Relaxed surfaces of NiCo3AlSi3 (R3)

Miller indices refer to the conventional cell with roughly a = 6.3 Å, c = 7.8 Å. A slab's termination, or an adsorbate's site, needn't be the most stable one. Unless it was free, the lattice is the bulk crystal's, which may come from another functional.

A (10-11) slab (2 Al, 6 Co, 2 Ni and 6 Si atoms), relaxed in RPBE with the first 8 atoms held:
16
Lattice="4.5111 0 0 -0.065 4.5106 0 0 0 21.7285" pbc="T T F"
Ni 3.868 0.724 5.885
Si 1.638 1.583 5.854
Si 3.779 3.016 6.553
Co 1.575 3.867 6.622
Co 0.569 1.624 7.922
Si 2.891 0.725 8.07
Al 0.601 3.854 8.881
Co 2.831 2.896 8.958
Ni 3.734 0.731 10.282
Si 1.428 1.64 10.301
Si 3.691 3.063 11.149
Co 1.48 3.97 11.148
Co 0.496 1.644 12.418
Si 2.809 0.718 12.76
Co 2.728 2.94 13.219
Al 0.452 3.874 13.414

A (10-11) slab (2 Al, 6 Co, 2 Ni and 6 Si atoms), relaxed in RPBE with the first 8 atoms held:
16
Lattice="4.5111 0 0 -0.065 4.5106 0 0 0 21.7285" pbc="T T F"
Al 0.483 3.887 5.809
Co 2.76 2.954 5.984
Si 2.838 0.735 6.466
Co 0.523 1.657 6.818
Si 3.698 3.076 8.071
Co 1.527 3.964 8.054
Ni 3.748 0.753 8.958
Si 1.424 1.641 8.955
Co 2.844 2.907 10.287
Al 0.606 3.865 10.36
Si 2.901 0.716 11.149
Co 0.612 1.637 11.249
Co 1.593 3.861 12.603
Si 3.804 3.004 12.661
Ni 3.897 0.719 13.31
Si 1.66 1.581 13.347

A (10-11) slab with C added as an adsorbate (4 Al, 1 C, 12 Co, 4 Ni and 12 Si atoms), relaxed in RPBE with the first 16 atoms held:
33
Lattice="4.4461 4.5106 0 -4.576 4.5106 0 0 0 21.7285" pbc="T T F"
Ni -0.643 0.724 5.885
Ni -0.708 5.235 5.885
Si -2.938 6.093 5.854
Si 1.573 6.093 5.854
Si -0.732 3.016 6.553
Co -2.936 3.867 6.622
Co 1.575 3.867 6.622
Si -0.797 7.526 6.553
Co 0.569 1.624 7.922
Co 0.504 6.134 7.922
Si -1.685 5.235 8.07
Si 2.826 5.235 8.07
Al -3.91 3.854 8.881
Al 0.601 3.854 8.881
Co -1.68 2.896 8.958
Co 2.831 2.896 8.958
Si 1.434 1.619 10.279
Ni 3.672 5.249 10.281
Ni -0.832 5.274 10.285
Si 1.362 6.163 10.295
Si -0.764 3.07 11.119
Co 1.448 3.985 11.141
Co -2.967 3.948 11.169
Si -0.947 7.605 11.175
Co 0.518 1.492 12.447
Co 0.425 6.296 12.421
Si -1.678 5.225 12.685
Si 2.705 5.239 12.693
Co -1.269 2.983 13.337
Co 2.387 2.954 13.346
Al 0.423 8.352 13.471
C 0.573 2.716 13.767
Al 0.534 4.641 13.997

A (10-11) slab with C added as an adsorbate (4 Al, 1 C, 12 Co, 4 Ni and 12 Si atoms), relaxed in RPBE with the first 16 atoms held:
33
Lattice="4.4461 4.5106 0 -4.576 4.5106 0 0 0 21.7285" pbc="T T F"
Ni -0.643 0.724 5.885
Ni -0.708 5.235 5.885
Si -2.938 6.093 5.854
Si 1.573 6.093 5.854
Si -0.732 3.016 6.553
Co -2.936 3.867 6.622
Co 1.575 3.867 6.622
Si -0.797 7.526 6.553
Co 0.569 1.624 7.922
Co 0.504 6.134 7.922
Si -1.685 5.235 8.07
Si 2.826 5.235 8.07
Al -3.91 3.854 8.881
Al 0.601 3.854 8.881
Co -1.68 2.896 8.958
Co 2.831 2.896 8.958
Si 1.419 1.627 10.273
Ni 3.662 5.232 10.256
Ni -0.84 5.264 10.288
Si 1.375 6.143 10.311
Si -0.807 3.078 11.118
Co 1.503 3.935 11.154
Co -3.018 4.005 11.172
Si -0.841 7.587 11.156
Co 0.4 1.576 12.416
Co 0.475 6.154 12.44
Si -1.629 5.153 12.818
Si 2.707 5.182 12.788
Co -1.722 2.924 13.206
Co 2.874 2.926 13.32
Al 0.531 3.807 13.476
Al -3.924 3.888 13.533
C 1.543 1.845 13.784

A (10-11) slab (4 Al, 12 Co, 4 Ni and 12 Si atoms), relaxed in RPBE with the first 16 atoms held:
32
Lattice="4.4461 4.5106 0 -4.576 4.5106 0 0 0 21.7285" pbc="T T F"
Ni -0.643 0.724 5.885
Ni -0.708 5.235 5.885
Si -2.938 6.093 5.854
Si 1.573 6.093 5.854
Si -0.732 3.016 6.553
Co -2.936 3.867 6.622
Co 1.575 3.867 6.622
Si -0.797 7.526 6.553
Co 0.569 1.624 7.922
Co 0.504 6.134 7.922
Si -1.685 5.235 8.07
Si 2.826 5.235 8.07
Al -3.91 3.854 8.881
Al 0.601 3.854 8.881
Co -1.68 2.896 8.958
Co 2.831 2.896 8.958
Si 1.43 1.642 10.305
Ni -0.839 5.246 10.283
Ni 3.672 5.245 10.283
Si 1.365 6.153 10.305
Si -0.817 3.068 11.148
Co -3.025 3.975 11.15
Si -0.883 7.578 11.148
Co 1.485 3.975 11.151
Co 0.5 1.652 12.421
Co 0.435 6.162 12.42
Si -1.768 5.233 12.768
Si 2.743 5.233 12.769
Co -1.781 2.945 13.216
Co 2.729 2.945 13.216
Al 0.454 3.881 13.417
Al 0.389 8.39 13.415
